Relaxed structures: Au(001) on CaTiO3(001) (orthorhombic perovskite structure)

The metal film is strained to fit the substrate, and the learned potential PET-MAD placed it. DFT then relaxed the substrate's upper half and the film's two nearest planes, with the rest of the film rigid.

The strained film alone (40 Au atoms), relaxed in r2SCAN+rVV10:
40
Lattice="5.4347 0 0 0 15.2156 0 0 0 29.5055" pbc="T T F"
Au 4.383 1.088 17.645
Au 1.666 1.187 17.64
Au 4.375 4.102 17.647
Au 1.658 4.185 17.638
Au 1.659 7.23 17.64
Au 4.376 7.317 17.648
Au 1.667 10.236 17.643
Au 4.384 10.333 17.643
Au 1.661 13.321 17.585
Au 4.379 13.319 17.608
Au 0.3 2.662 19.7
Au 3.02 2.662 19.696
Au 0.294 5.709 19.668
Au 3.025 5.71 19.669
Au 0.3 8.758 19.7
Au 3.02 8.759 19.695
Au 0.306 11.812 19.67
Au 3.016 11.814 19.673
Au 0.306 14.827 19.67
Au 3.016 14.825 19.673
Au 1.66 1.146 21.751
Au 4.377 1.146 21.751
Au 1.66 4.189 21.751
Au 4.377 4.189 21.751
Au 1.66 7.233 21.751
Au 4.377 7.233 21.751
Au 1.66 10.276 21.751
Au 4.377 10.276 21.751
Au 1.66 13.319 21.751
Au 4.377 13.319 21.751
Au 0.301 2.668 23.801
Au 3.019 2.668 23.801
Au 0.301 5.711 23.801
Au 3.019 5.711 23.801
Au 0.301 8.754 23.801
Au 3.019 8.754 23.801
Au 0.301 11.797 23.801
Au 3.019 11.797 23.801
Au 0.301 14.84 23.801
Au 3.019 14.84 23.801

The substrate's slab alone (16 Ca, 48 O and 16 Ti atoms), relaxed in r2SCAN+rVV10:
80
Lattice="5.4347 0 0 0 15.2156 0 0 0 29.5055" pbc="T T F"
O 4.517 0.058 5.5
O 4.517 3.744 5.5
O 4.517 7.666 5.5
O 4.517 11.352 5.5
O 2.549 5.705 5.979
O 2.549 13.313 5.979
Ca 0.188 5.705 6.199
Ca 0.188 13.313 6.199
Ca 0.227 1.901 6.401
O 2.591 1.901 6.447
Ti 3.031 3.855 6.432
Ti 3.031 7.555 6.432
Ca 0.227 9.509 6.401
O 2.591 9.509 6.447
Ti 3.031 11.463 6.432
Ti 3.031 15.163 6.432
O 1.121 3.99 7.495
O 1.121 7.42 7.495
O 1.121 11.598 7.495
O 1.121 15.028 7.495
O 3.794 4.058 8.058
O 3.794 7.353 8.058
O 3.794 11.666 8.058
O 3.794 14.96 8.058
O 5.297 1.901 8.684
O 5.297 9.509 8.684
Ti 0.14 0.014 9.054
Ca 2.972 1.901 9.133
Ti 0.14 3.789 9.054
Ca 2.568 5.705 9.132
Ti 0.14 7.622 9.054
Ca 2.972 9.509 9.133
Ti 0.14 11.397 9.054
Ca 2.568 13.313 9.132
O 0.127 5.705 9.452
O 0.127 13.313 9.452
O 1.579 0.308 10.22
O 1.579 3.496 10.22
O 1.579 7.916 10.22
O 1.579 11.104 10.22
O 4.305 0.302 10.692
O 4.305 3.501 10.691
O 4.305 7.91 10.692
O 4.305 11.109 10.691
O 2.836 5.705 11.432
O 2.836 13.313 11.432
Ti 2.855 0.012 11.841
Ca 0.255 1.901 11.76
Ti 2.855 3.791 11.841
Ca 5.289 5.705 11.75
Ti 2.855 7.62 11.841
Ca 0.255 9.509 11.76
Ti 2.855 11.399 11.841
Ca 5.289 13.313 11.75
O 2.576 1.902 12.206
O 2.576 9.509 12.206
O 1.071 4.057 12.832
O 1.07 7.354 12.832
O 1.071 11.665 12.832
O 1.07 14.961 12.832
O 3.827 3.993 13.403
O 3.827 7.418 13.403
O 3.827 11.601 13.403
O 3.827 15.026 13.403
O 5.302 1.902 14.44
O 5.302 9.509 14.44
Ca 2.937 1.901 14.491
Ti 0.307 3.856 14.458
Ti 0.307 7.555 14.458
Ca 2.937 9.509 14.491
Ti 0.307 11.464 14.458
Ti 0.307 15.163 14.458
Ca 2.9 5.705 14.703
Ca 2.9 13.313 14.703
O 5.261 5.705 14.914
O 5.261 13.313 14.914
O 1.791 0.06 15.393
O 1.791 3.743 15.393
O 1.791 7.668 15.393
O 1.791 11.351 15.393

The strained film alone (40 Au atoms), relaxed in r2SCAN+rVV10:
40
Lattice="5.4347 0 0 0 15.2156 0 0 0 29.5055" pbc="T T F"
Au 2.602 1.144 17.482
Au 5.319 1.144 17.482
Au 2.602 4.187 17.482
Au 5.319 4.187 17.482
Au 2.602 7.23 17.482
Au 5.319 7.23 17.482
Au 2.602 10.273 17.482
Au 5.319 10.273 17.482
Au 2.602 13.316 17.482
Au 5.319 13.316 17.482
Au 1.244 2.667 19.529
Au 3.961 2.667 19.529
Au 1.244 5.71 19.529
Au 3.961 5.71 19.529
Au 1.244 8.754 19.529
Au 3.961 8.754 19.529
Au 1.244 11.797 19.529
Au 3.961 11.797 19.529
Au 1.244 14.84 19.529
Au 3.961 14.84 19.529
Au 2.607 1.151 21.59
Au 5.324 1.151 21.59
Au 2.607 4.194 21.59
Au 5.324 4.194 21.59
Au 2.607 7.237 21.59
Au 5.324 7.237 21.59
Au 2.607 10.28 21.59
Au 5.324 10.28 21.59
Au 2.607 13.324 21.59
Au 5.324 13.324 21.59
Au 1.248 2.673 23.64
Au 3.965 2.673 23.64
Au 1.248 5.716 23.64
Au 3.965 5.716 23.64
Au 1.248 8.759 23.64
Au 3.965 8.759 23.64
Au 1.248 11.802 23.64
Au 3.965 11.802 23.64
Au 1.248 14.845 23.64
Au 3.965 14.845 23.64
